Relaxed surfaces of Sc5ZrN6 (C2/m)

Miller indices refer to the conventional cell with roughly a = 5.6 Å, b = 9.6 Å, c = 5.6 Å, beta = 109.5°. A slab's termination, or an adsorbate's site, needn't be the most stable one. Unless it was free, the lattice is the bulk crystal's, which may come from another functional.

A (111) slab with OH added as an adsorbate (HN18OSc15Zr3), relaxed in RPBE with the first 20 atoms held:
38
Lattice="5.5777 0 0 1.8587 8.315 0 0 0 23.1516" pbc="T T F"
N 0.12 0.047 6.347
N 3.862 4.226 6.323
Sc 4.794 2.185 6.356
Sc 2.97 6.278 6.362
N 0.864 2.884 7.317
N 4.607 7.046 7.32
Sc 1.777 0.819 7.371
Sc 5.509 4.937 7.383
N 3.717 1.655 8.163
Sc 2.757 3.728 8.165
N 1.862 5.83 8.165
Zr 6.476 7.886 8.154
N 0.917 0.413 9.305
Sc 5.586 2.498 9.306
N 4.642 4.568 9.321
Sc 3.716 6.651 9.31
Sc 2.78 1.244 10.331
N 1.872 3.329 10.332
Sc 6.509 5.406 10.327
N 5.583 7.489 10.316
Sc 5.53 0.008 11.281
N 4.602 2.079 11.286
Zr 3.684 4.111 11.275
N 2.766 6.213 11.294
N 1.826 0.822 12.438
N 5.55 4.976 12.441
Sc 4.691 7.059 12.441
Sc 0.921 2.938 12.45
N 2.846 3.785 13.293
Sc 1.921 5.882 13.259
N 6.587 7.911 13.32
Sc 3.728 1.65 13.473
Zr 0.889 0.432 14.279
N 5.495 2.397 14.256
Sc 4.466 4.535 14.262
N 3.599 6.559 14.263
O 2.67 1.063 15.359
H 3.158 0.308 15.722

A (111) slab with OH added as an adsorbate (HN18OSc15Zr3), relaxed in RPBE with the first 20 atoms held:
38
Lattice="5.5777 0 0 1.8587 8.315 0 0 0 23.1516" pbc="T T F"
N 0.12 0.047 6.347
N 3.862 4.226 6.323
Sc 4.794 2.185 6.356
Sc 2.97 6.278 6.362
N 0.864 2.884 7.317
N 4.607 7.046 7.32
Sc 1.777 0.819 7.371
Sc 5.509 4.937 7.383
N 3.717 1.655 8.163
Sc 2.757 3.728 8.165
N 1.862 5.83 8.165
Zr 6.476 7.886 8.154
N 0.917 0.413 9.305
Sc 5.586 2.498 9.306
N 4.642 4.568 9.321
Sc 3.716 6.651 9.31
Sc 2.78 1.244 10.331
N 1.872 3.329 10.332
Sc 6.509 5.406 10.327
N 5.583 7.489 10.316
N 4.61 2.079 11.296
Zr 3.676 4.174 11.3
N 2.77 6.206 11.291
Sc 7.399 8.27 11.256
N 1.827 0.818 12.447
Sc 0.951 2.92 12.425
N 5.548 4.968 12.413
Sc 4.648 7.06 12.456
Sc 3.77 1.724 13.248
N 2.861 3.757 13.301
N 6.562 7.947 13.31
Sc 1.872 5.761 13.512
Zr 0.767 0.35 14.222
N 5.456 2.386 14.259
Sc 4.651 4.49 14.331
N 3.559 6.717 14.277
O 6.271 5.395 15.329
H 5.999 6.235 15.73

A (111) slab with OH added as an adsorbate (HN18OSc15Zr3), relaxed in RPBE with the first 20 atoms held:
38
Lattice="5.5777 0 0 1.8587 8.315 0 0 0 23.1516" pbc="T T F"
N 5.454 2.39 6.276
Sc 4.501 4.514 6.331
N 3.565 6.628 6.279
Zr 0.785 0.345 6.357
N 2.863 3.778 7.294
N 6.588 7.934 7.286
Sc 3.79 1.71 7.359
Sc 1.932 5.838 7.363
N 1.841 0.82 8.133
Sc 0.952 2.932 8.17
N 5.566 4.987 8.151
Sc 4.681 7.071 8.188
Sc 0 0 9.305
N 4.641 2.094 9.306
Zr 3.718 4.158 9.305
N 2.795 6.221 9.305
Sc 2.78 1.244 10.321
N 1.872 3.329 10.319
Sc 6.509 5.406 10.325
N 5.583 7.489 10.335
N 0.948 0.428 11.26
Sc 5.624 2.476 11.308
N 4.679 4.582 11.263
Sc 3.751 6.703 11.277
N 3.745 1.658 12.4
N 1.88 5.843 12.422
Sc 2.749 3.746 12.46
Zr 6.512 7.888 12.478
Sc 5.527 4.912 13.244
N 0.869 2.911 13.291
N 4.643 7.048 13.27
Sc 1.862 0.898 13.496
N 0.13 0.012 14.223
N 3.843 4.288 14.237
Sc 3.011 6.298 14.243
Sc 4.673 2.136 14.311
O 2.946 1.443 15.319
H 2.482 2.187 15.732
